Relaxed point defects in ZnMg3S4 (Pmn21)

Each is one defect in a periodic cell, named by the atoms that it adds and removes. Nearby atoms may have rearranged, and its site needn't be the most stable one. Unless it was free, the lattice is the bulk crystal's, which may come from another functional.

One interstitial S atom (Mg24S33Zn8, charge -1, atomic moments summing to 0.7 μB), loosely relaxed in r2SCAN+rVV10:
65
Lattice="7.9219 6.8576 -6.396 7.9219 -6.8576 -6.396 -7.9219 6.8576 -6.396" pbc="T T T"
S 5.987 4.637 -16.842
S 9.783 4.463 -16.716
Zn 7.909 5.7 -15.988
S 3.953 5.857 -13.703
S 5.869 2.245 -13.573
S 9.931 2.219 -13.561
S 7.861 5.643 -13.648
S 2.049 2.268 -13.539
S 1.997 9.108 -13.545
Mg 0.026 1.149 -12.755
Mg 7.878 1.134 -12.763
Zn 11.87 1.135 -12.802
Mg 9.867 4.556 -12.812
Zn 3.945 7.995 -12.837
Mg 2.006 11.417 -12.752
Zn 3.961 1.116 -12.719
Mg 5.821 4.576 -12.694
Mg 2.106 4.597 -12.642
S 4.032 3.759 -11.025
S 11.864 1.204 -10.475
S 3.944 7.958 -10.478
S 9.83 -2.224 -10.446
S 3.93 0.761 -10.412
S -2.074 4.56 -10.374
S 9.927 4.569 -10.369
S -0.122 7.94 -10.408
S 6.022 -2.385 -10.313
S 0.04 1.071 -10.322
S 7.855 1.056 -10.327
S 1.507 4.712 -10.23
S 6.381 4.7 -10.25
Mg 11.867 -1.09 -9.72
Mg 2.12 2.329 -9.738
Mg 5.775 2.295 -9.744
Zn 7.911 -1.17 -9.581
Mg -1.963 2.256 -9.591
Mg 9.848 2.256 -9.593
Mg 3.899 5.666 -9.645
Mg 1.911 8.996 -9.614
Mg -2.017 9.208 -9.61
Mg 3.937 -1.407 -9.519
Zn -0.333 5.799 -9.513
Zn 8.21 5.835 -9.495
S 2.043 2.249 -7.251
S 5.845 2.242 -7.253
S 5.888 -4.639 -7.163
S 7.972 -1.227 -7.242
S -0.1 5.722 -7.193
S 7.983 5.73 -7.187
S -3.978 5.766 -7.179
S 3.947 5.782 -7.201
S 3.948 -1.102 -7.108
S -2.03 2.252 -7.146
Mg 0.029 1.087 -6.471
Mg 7.863 1.078 -6.473
Mg 1.939 4.572 -6.512
Mg 5.948 4.566 -6.51
Mg 5.953 -2.3 -6.416
Zn 3.939 1.162 -6.429
Mg -2.039 4.561 -6.352
S 3.941 1.207 -4.074
S 0.092 1.102 -4.003
Mg 3.936 -1.067 -3.213
Mg -1.951 2.147 -3.214
Mg 1.995 2.361 -3.187
